Relaxed surfaces of CaPd5Ge2 (I4/mmm)

Miller indices refer to the conventional cell with roughly a = 4.2 Å, c = 14.7 Å. A slab's termination, or an adsorbate's site, needn't be the most stable one. Unless it was free, the lattice is the bulk crystal's, which may come from another functional.

A (001) slab (2 Ca, 4 Ge and 10 Pd atoms), relaxed in r2SCAN:
16
Lattice="4.2453 0 0 0 4.2453 0 0 0 29.2454" pbc="T T F"
Ge 0 0 7.83
Pd 2.123 0 8.973
Pd 0 2.123 8.973
Pd 0 0 10.997
Ca 2.123 2.123 10.988
Pd 2.123 0 13.127
Pd 0 2.123 13.127
Ge 0 0 14.53
Ge 2.123 2.123 14.715
Pd 2.123 0 16.118
Pd 0 2.123 16.118
Pd 2.123 2.123 18.249
Ca 0 0 18.257
Pd 2.123 0 20.272
Pd 0 2.123 20.272
Ge 2.123 2.123 21.415

A (101) slab (6 Ca, 12 Ge and 30 Pd atoms), relaxed in r2SCAN with the first 18 atoms held:
48
Lattice="7.8032 0 0 2.3097 8.1705 0 0 0 27.2366" pbc="T T F"
Pd 1.366 1.82 11.582
Pd 2.52 5.905 11.582
Ge 3.407 3.449 12.031
Ge 4.562 7.534 12.031
Pd 4.128 1.039 12.428
Pd 5.283 5.124 12.428
Pd 6.648 2.532 13.023
Pd 7.803 6.618 13.023
Pd 1.366 4.026 13.618
Pd 2.52 8.111 13.618
Ge 2.086 1.616 14.016
Ge 3.241 5.701 14.016
Pd 4.128 3.245 14.464
Pd 5.283 7.33 14.464
Ca 5.494 0.653 15.059
Ca 6.648 4.738 15.059
Pd 8.014 2.146 15.654
Pd 9.169 6.232 15.654
Pd 2.473 1.388 7.824
Ge 5.933 7.378 8.012
Ge 6.174 3.496 8.233
Pd 7.649 5.594 8.346
Pd 5.388 1.075 8.355
Pd 4.752 5.348 8.866
Pd 7.967 2.168 9.044
Ge 2.223 5.941 8.969
Pd 2.498 3.601 9.618
Pd 3.668 7.81 9.665
Ge 3.511 1.274 9.955
Pd 5.305 2.963 10.534
Pd 6.398 7.017 10.521
Ca 6.612 0.296 10.935
Ca 7.799 4.431 10.998
Ge 2.155 3.86 16.177
Ge 3.219 7.866 16.2
Pd 2.908 1.392 16.51
Pd 4.091 5.458 16.513
Pd 6.49 6.999 16.925
Pd 5.545 2.859 17.071
Pd 8.171 3.648 17.916
Pd 7.334 0.882 17.963
Pd 8.704 6.435 18.303
Pd 3.213 3.515 18.415
Pd 4.268 7.591 18.439
Ca 4.659 0.809 18.97
Ca 5.962 5.037 18.984
Ge 1.54 1.796 19.064
Ge 2.903 5.755 19.329

A (100) slab (5 Ca, 10 Ge and 25 Pd atoms), relaxed in r2SCAN:
40
Lattice="4.2453 0 0 0 14.4054 0 0 0 23.5107" pbc="T T F"
Ge 0 3.709 7.274
Ge 0 10.697 7.274
Ca 0 0 7.473
Pd 2.123 5.076 7.562
Pd 2.123 9.33 7.562
Pd 2.123 2.243 7.677
Pd 0 7.203 7.718
Pd 2.123 12.162 7.677
Pd 2.123 0 9.53
Pd 0 2.109 9.604
Pd 0 5.056 9.594
Ca 2.123 7.203 9.625
Pd 0 9.35 9.594
Pd 0 12.297 9.604
Ge 2.123 3.604 9.674
Ge 2.123 10.802 9.674
Ca 0 0 11.755
Pd 2.123 2.109 11.755
Ge 0 3.688 11.755
Pd 2.123 5.114 11.755
Pd 0 7.203 11.755
Pd 2.123 9.291 11.755
Ge 0 10.717 11.755
Pd 2.123 12.296 11.755
Ge 2.123 3.604 13.837
Ge 2.123 10.802 13.837
Pd 0 2.109 13.906
Pd 0 5.056 13.916
Ca 2.123 7.203 13.886
Pd 0 9.35 13.916
Pd 0 12.297 13.906
Pd 2.123 0 13.98
Pd 2.123 2.243 15.833
Pd 0 7.203 15.793
Pd 2.123 12.162 15.833
Pd 2.123 5.076 15.949
Pd 2.123 9.33 15.949
Ca 0 0 16.038
Ge 0 3.709 16.237
Ge 0 10.697 16.237

A (114) slab (5 Ca, 10 Ge and 25 Pd atoms), relaxed in r2SCAN:
40
Lattice="6.0038 0 0 3.0019 9.3768 0 0 0 24.6333" pbc="T T F"
Ge 6.004 8.307 7.174
Ca 6.004 3.568 7.515
Pd 1.589 0.975 7.721
Pd 4.415 0.975 7.721
Ge 3.002 8.466 7.797
Pd 3.002 3.574 7.929
Pd 4.518 6.318 7.901
Pd 7.489 6.318 7.901
Ge 3.002 6.327 9.908
Ge 6.004 6.476 9.948
Pd 4.503 8.461 9.906
Pd 7.504 8.461 9.906
Pd 6.004 1.725 9.988
Ca 3.002 1.675 10.103
Pd 1.455 4.295 10.173
Pd 4.548 4.295 10.173
Pd 4.498 6.528 12.093
Pd 7.51 6.528 12.093
Ge 6.004 4.411 12.282
Ca 3.002 9.143 12.317
Pd 6.004 9.143 12.317
Ge 3.002 4.498 12.352
Pd 1.496 2.382 12.54
Pd 4.508 2.382 12.54
Pd 1.546 4.615 14.46
Pd 4.457 4.615 14.46
Ca 6.004 7.235 14.53
Pd 3.002 7.185 14.645
Pd 1.501 0.448 14.727
Pd 4.503 0.448 14.727
Ge 3.002 2.434 14.685
Ge 6.004 2.583 14.725
Pd 1.516 2.592 16.732
Pd 4.488 2.592 16.732
Pd 6.004 5.336 16.704
Ge 6.004 0.444 16.836
Pd 4.591 7.934 16.913
Pd 7.417 7.934 16.913
Ca 3.002 5.342 17.118
Ge 3.002 0.603 17.459
